Relaxed surfaces of Ce4Ni3Pt (Pmm2)

Miller indices refer to the conventional cell with roughly a = 3.7 Å, b = 4.3 Å, c = 10.6 Å. A slab's termination, or an adsorbate's site, needn't be the most stable one. Unless it was free, the lattice is the bulk crystal's, which may come from another functional.

A (001) slab (Ce4Ni3Pt, net moment 2.1 μB), relaxed in r2SCAN with the first 4 atoms held:
8
Lattice="3.7404 0 0 0 4.2896 0 0 0 23.8804" pbc="T T F"
Ni 1.87 0 10.268
Ce 0 2.145 10.874
Ce 1.87 0 13.235
Ni 0 2.145 13.9
Ce 0 0 7.773
Pt 1.87 2.145 8.537
Ni 0 0 15.309
Ce 1.87 2.145 16.096

A (001) slab (Ce4Ni3Pt, net moment 4.1 μB), relaxed in r2SCAN with the first 4 atoms held:
8
Lattice="3.7404 0 0 0 4.2896 0 0 0 24.039" pbc="T T F"
Ni 0 0 10.052
Ce 1.87 2.145 10.645
Ce 0 0 13.165
Pt 1.87 2.145 13.803
Ce 1.87 0 7.8
Ni 0 2.145 8.585
Ni 1.87 0 15.502
Ce 0 2.145 16.229
